Relaxed surfaces of Ge24Se5 (Imm2)

Miller indices refer to the conventional cell with roughly a = 4.1 Å, b = 7.9 Å, c = 46.9 Å. A slab's termination, or an adsorbate's site, needn't be the most stable one. Unless it was free, the lattice is the bulk crystal's, which may come from another functional.

A (001) slab (Ge24Se5), relaxed in r2SCAN with the first 20 atoms held:
29
Lattice="4.0543 0 0 0 7.9094 0 0 0 35.9096" pbc="T T F"
Ge 2.027 0 11.421
Se 2.027 3.955 11.355
Ge 2.027 2.055 12.838
Ge 2.027 5.854 12.838
Ge 0 2.018 14.241
Ge 0 5.891 14.241
Ge 0 0 15.625
Ge 0 3.955 15.73
Ge 2.027 0 17.03
Ge 2.027 3.955 17.135
Ge 2.027 1.935 18.519
Ge 2.027 5.975 18.519
Ge 0 1.926 19.923
Ge 0 5.983 19.923
Ge 0 3.955 21.261
Ge 0 0 21.457
Ge 2.027 3.955 22.633
Ge 2.027 0 22.896
Ge 2.027 2.078 24.215
Ge 2.027 5.832 24.215
Ge 1.428 7.523 7.154
Se 3.672 6.214 8.424
Se 0.84 1.63 8.451
Ge 0.008 0.052 10.015
Ge 0.003 2.711 25.471
Ge 0.002 5.199 25.47
Se 0.181 2.032 27.729
Se 0.161 5.879 27.729
Ge 0.598 3.957 29.034
